Relaxed surfaces of GeCaN2 (I-42d)

Miller indices refer to the conventional cell with roughly a = 5.4 Å, c = 7.2 Å. A slab's termination, or an adsorbate's site, needn't be the most stable one. Unless it was free, the lattice is the bulk crystal's, which may come from another functional.

A (310) slab (28 Ca, 28 Ge and 56 N atoms), relaxed in r2SCAN with the first 40 atoms held:
112
Lattice="9.2855 0 0 -3.7699 13.2076 0 0 0 27.0158" pbc="T T F"
N 4.221 3.084 11.385
N -2.306 9.688 11.385
Ge 7.704 0.66 11.794
Ca -0.202 3.962 11.794
Ge 1.176 7.264 11.794
Ca 2.555 10.566 11.794
N 5.349 6.491 12.203
N -1.179 13.095 12.203
N 6.78 3.955 12.515
N 0.252 10.559 12.515
Ge 1.48 1.321 12.651
Ca 2.859 4.623 12.651
Ge 4.238 7.925 12.651
Ca 5.617 11.226 12.651
N 6.155 0.338 12.787
N -0.372 6.942 12.787
N 8.965 1.103 13.099
N 2.438 7.707 13.099
Ca 4.542 1.981 13.508
Ge 5.92 5.283 13.508
Ca -1.986 8.585 13.508
Ge -0.607 11.887 13.508
N 0.807 4.51 13.917
N 3.565 11.114 13.917
N 2.238 1.974 14.228
N 4.996 8.577 14.228
Ca 7.603 2.642 14.365
Ge -0.304 5.943 14.365
Ca 1.075 9.245 14.365
Ge 2.454 12.547 14.365
N 4.372 4.96 14.501
N -2.156 11.564 14.501
N 7.182 5.726 14.813
N 0.654 12.33 14.813
Ca 0 0 15.222
Ge 1.379 3.302 15.222
Ca 2.758 6.604 15.222
Ge 4.137 9.906 15.222
N 5.551 2.529 15.63
N -0.977 9.133 15.63
Ca 5.507 11.964 6.956
N 1.227 7.623 7.154
N 2.236 7.168 7.27
N 1.518 0.061 7.935
Ge 3.27 0.144 7.907
N 7.804 0.071 7.97
Ge 0.854 11.109 8.252
Ca 6.169 1.59 8.354
Ge 7.63 4.278 8.538
Ca -0.942 8.516 8.459
N 2.316 3.691 8.707
N 5.019 10.517 8.773
Ca 0.169 1.718 8.902
Ca 2.834 9.124 9.121
N 3.971 1.253 9.171
N 6.303 7.729 9.174
Ge 3.899 12.007 9.266
N -0.623 10.781 9.354
N 6.126 4.472 9.528
Ge 1.395 4.963 9.504
N -0.396 5.148 9.574
N 2.146 11.417 9.613
Ca 4.545 6.099 9.898
Ge 5.684 9.204 10.033
Ca -2.374 12.101 10.022
Ge 3.018 2.598 10.066
N 0.622 8.446 10.438
N 7.19 1.923 10.478
N 2.14 5.945 10.808
Ca 7.369 6.539 10.893
N 4.636 12.418 10.916
Ge 6.02 3.315 10.978
Ge -0.485 9.868 10.982
Ca 0.842 13.072 10.955
N 1.431 2.327 11.051
N 4.129 8.929 11.071
N 0.494 6.622 15.94
N 3.22 13.198 15.947
Ca 3.031 0.628 16.032
Ge 4.406 3.959 16.041
Ge -2.092 10.571 16.041
N -0.157 2.845 16.125
Ca 5.766 7.107 16.12
N 2.543 9.64 16.202
N 2.639 3.695 16.559
N 5.369 10.41 16.584
Ge -0.424 7.916 16.935
Ge 6.042 1.267 17.006
Ca 7.292 4.243 17.007
Ca 0.879 11.369 17.089
N 0.881 0.318 17.379
N 5.146 4.819 17.513
N 3.718 7.24 17.475
Ge 2.385 8.435 17.536
Ge 0.058 1.974 17.749
N -1.377 11.159 17.682
N 4.522 0.614 17.802
N -2.013 7.576 17.827
Ca 4.264 12.417 17.816
Ca 0.985 5.12 18.093
N 7.495 1.681 18.255
N 0.796 8.346 18.296
Ca 3.198 2.574 18.641
Ca 6.422 9.481 18.606
Ge 4.13 5.821 18.667
Ge -1.933 12.59 18.685
N 0.939 2.867 19.071
N -1.171 5.046 19.07
Ge 6.999 6.407 19.248
Ca 8.225 3.064 20.075
N 4.505 9.283 20.485
N 3.756 9.097 21.264
